Relaxed crystal structures

Ti8Al24C (R3m), no spin, relaxed in r2SCAN:
{"group": "R3m", "cell": {"a": 11.349, "c": 13.643}, "sites": [["Ti", "3a", 0, 0, 0], ["Ti", "3a", 0, 0, 0.4755], ["Ti", "9b", 0.1609, 0.8391, 0.8135], ["Ti", "9b", 0.1685, 0.8315, 0.3145], ["Al", "9b", 0.0826, 0.9174, 0.6468], ["Al", "9b", 0.0977, 0.9023, 0.1461], ["Al", "9b", 0.2505, 0.7495, 0.4825], ["Al", "9b", 0.2516, 0.7484, 0.974], ["Al", "18c", 0.0038, 0.2498, 0.4798], ["Al", "18c", 0.0817, 0.4143, 0.6479], ["C", "3a", 0, 0, 0.1521]]}

TiAl3 (Pm-3m), relaxed in PBEsol:
{"group": "Pm-3m", "cell": {"a": 3.949}, "sites": [["Ti", "1a", 0, 0, 0], ["Al", "3c", 0, 0.5, 0.5]]}
